Relaxed point defects in IrOsZnNb (F-43m)

Each is one defect in a periodic cell, named by the atoms that it adds and removes. Nearby atoms may have rearranged, and its site needn't be the most stable one. Unless it was free, the lattice is the bulk crystal's, which may come from another functional.

One interstitial H atom (HIr8Nb8Os8Zn8, net moment 0.6 μB), relaxed in r2SCAN with the lattice free:
33
Lattice="-6.1658 6.2989 0.0089 6.1569 0 6.1569 6.1747 0 -6.1747" pbc="T T T"
Os 4.645 1.563 -4.657
Os 1.545 4.691 -4.655
Zn 3.1 0.009 -3.099
Nb 3.078 3.138 -3.121
Zn 6.14 3.139 -3.093
Nb -0.01 6.256 -3.101
Zn 3.102 6.267 -3.097
Os 1.543 1.563 -1.555
Ir 4.623 1.558 -1.576
Os 7.704 1.563 -1.598
Os -1.543 4.67 -1.568
Ir 1.543 4.715 -1.557
Os 4.623 4.717 -1.576
Zn 6.146 0.009 -0.054
Nb 9.254 0.017 -0.05
Zn 3.107 3.139 -0.06
Zn 6.144 6.267 -0.056
Nb 0.006 3.141 -0.019
Nb 6.168 3.138 -0.032
Zn 9.237 3.136 -0.033
Nb -3.076 6.256 -0.035
Ir 1.536 1.391 1.511
Os 4.601 1.563 1.504
Ir 7.702 1.582 1.502
H 1.536 3.133 1.511
Ir -1.532 4.715 1.518
Ir 4.603 4.715 1.504
Os 1.536 4.85 1.511
Nb 3.066 3.141 3.041
Zn 6.166 3.136 3.037
Nb 6.149 0.018 3.054
Ir 4.614 1.597 4.589
Ir 1.528 4.715 4.578
